Relaxed structures: R-3m RbDyO2(0001) on R-3m Ge4As2Te7(0001)

4 cells of RbDyO2(0001) on 3 of Ge4As2Te7(0001), with [11-20] along [10-10]; the film is strained by +3.5% and +3.5% in the plane and −2.0% along its normal. The learned potential PET-MAD placed the film on the substrate, for up to three pairs of terminations. DFT then relaxed up to 6 Å on each side of the interface, with the rest of the substrate held and the rest of the film rigid, and the same atoms of each slab alone.

The interface (6 As, 12 Dy, 12 Ge, 24 O, 12 Rb and 21 Te atoms), relaxed in r2SCAN+rVV10:
87
Lattice="0 7.1746 0 -6.2134 -3.5873 0 0 0 56" pbc="T T F"
Te -6.212 -3.586 6.794
Te -4.141 0.001 6.794
Te -2.07 3.588 6.794
As -6.213 -1.195 8.331
As -2.07 -1.196 8.331
As -4.141 2.392 8.331
Te -4.138 -2.39 10.166
Te -6.209 1.198 10.166
Te -2.067 1.198 10.166
Ge -4.142 0 11.831
Ge 0 0 11.831
Ge -2.071 3.587 11.831
Te -2.071 -1.196 13.627
Te -4.142 2.392 13.627
Te 0 2.392 13.627
Ge -4.142 -2.392 15.34
Ge -2.071 1.196 15.34
Ge 0 4.783 15.34
Te -4.142 0 17.1
Te 0 0 17.1
Te -2.071 3.587 17.1
Ge -2.071 -1.196 18.86
Ge -4.142 2.392 18.86
Ge 0 2.392 18.86
Te -4.142 -2.392 20.573
Te -2.071 1.196 20.573
Te 0 4.783 20.573
Ge -4.142 0 22.369
Ge 0 0 22.369
Ge -2.071 3.587 22.369
Te -2.077 -1.192 24.055
Te -4.142 2.397 24.053
Te -0.001 2.388 24.067
As -4.143 -2.378 25.867
As -2.08 1.22 25.872
As -0.006 4.746 25.888
Te -0.003 0 27.347
Te -4.147 -0.002 27.412
Te -2.06 3.586 27.425
Rb -6.025 -1.763 30.625
Rb -6.014 1.783 30.628
O -4.938 0.012 32.491
O -4.94 3.6 32.478
O -1.684 1.808 32.602
O -1.683 5.392 32.601
Dy -3.797 -1.781 33.513
Dy -3.796 1.807 33.515
Dy -0.722 0.013 33.646
Dy -0.724 3.6 33.654
O -5.859 -1.782 34.741
O -2.826 0.013 34.676
O -5.859 1.808 34.742
O -2.828 3.6 34.678
Rb -4.856 0.013 36.766
Rb -1.749 1.807 36.766
Rb -4.856 3.6 36.766
Rb -1.749 5.394 36.766
O -3.82 -1.781 38.837
O -0.713 0.012 38.837
O -3.82 1.806 38.837
O -0.713 3.6 38.837
Dy -5.891 -1.781 39.939
Dy -2.784 0.013 39.939
Dy -5.891 1.806 39.939
Dy -2.784 3.6 39.939
O -4.855 0.012 41.041
O -1.749 1.806 41.041
O -4.855 3.599 41.041
O -1.749 5.393 41.041
Rb -3.82 -1.781 43.113
Rb -0.714 0.013 43.113
Rb -3.82 1.807 43.113
Rb -0.714 3.6 43.113
O -5.924 -1.785 45.146
O -5.924 1.802 45.146
O -2.745 0.009 45.198
O -2.745 3.596 45.198
Dy -4.841 0.009 46.231
Dy -4.841 3.597 46.231
Dy -1.772 1.801 46.365
Dy -1.772 5.389 46.365
O -3.876 -1.785 47.316
O -3.876 1.802 47.316
O -0.633 0.009 47.436
O -0.633 3.597 47.436
Rb -5.757 -1.782 49.241
Rb -5.757 1.806 49.241

The strained slab of R-3m RbDyO2(0001) alone (12 Dy, 24 O and 12 Rb atoms), relaxed in r2SCAN+rVV10:
48
Lattice="0 7.1746 0 -6.2134 -3.5873 0 0 0 32" pbc="T T F"
Rb -6.018 -1.78 6.765
Rb -6.018 1.807 6.765
O -4.94 0.015 8.493
O -4.94 3.602 8.493
O -1.677 1.809 8.629
O -1.677 5.396 8.629
Dy -3.785 -1.778 9.575
Dy -3.785 1.809 9.575
Dy -0.72 0.015 9.718
Dy -0.72 3.602 9.718
O -2.823 0.015 10.716
O -2.823 3.602 10.716
O -5.846 -1.779 10.78
O -5.846 1.809 10.78
Rb -4.846 0.016 12.827
Rb -1.739 1.809 12.827
Rb -4.846 3.603 12.827
Rb -1.739 5.397 12.827
O -3.81 -1.778 14.899
O -0.703 0.015 14.899
O -3.81 1.809 14.899
O -0.703 3.603 14.899
Dy -5.881 -1.778 16.001
Dy -2.774 0.016 16.001
Dy -5.881 1.809 16.001
Dy -2.774 3.603 16.001
O -4.846 0.015 17.103
O -1.739 1.809 17.103
O -4.846 3.602 17.103
O -1.739 5.396 17.103
Rb -3.811 -1.778 19.175
Rb -0.704 0.016 19.175
Rb -3.811 1.809 19.175
Rb -0.704 3.603 19.175
O -5.914 -1.783 21.208
O -5.914 1.805 21.208
O -2.736 0.012 21.259
O -2.736 3.599 21.259
Dy -4.831 0.012 22.293
Dy -4.831 3.6 22.293
Dy -1.762 1.804 22.427
Dy -1.762 5.392 22.427
O -3.866 -1.782 23.377
O -3.866 1.805 23.377
O -0.624 0.012 23.498
O -0.624 3.6 23.498
Rb -5.747 -1.779 25.302
Rb -5.747 1.809 25.302
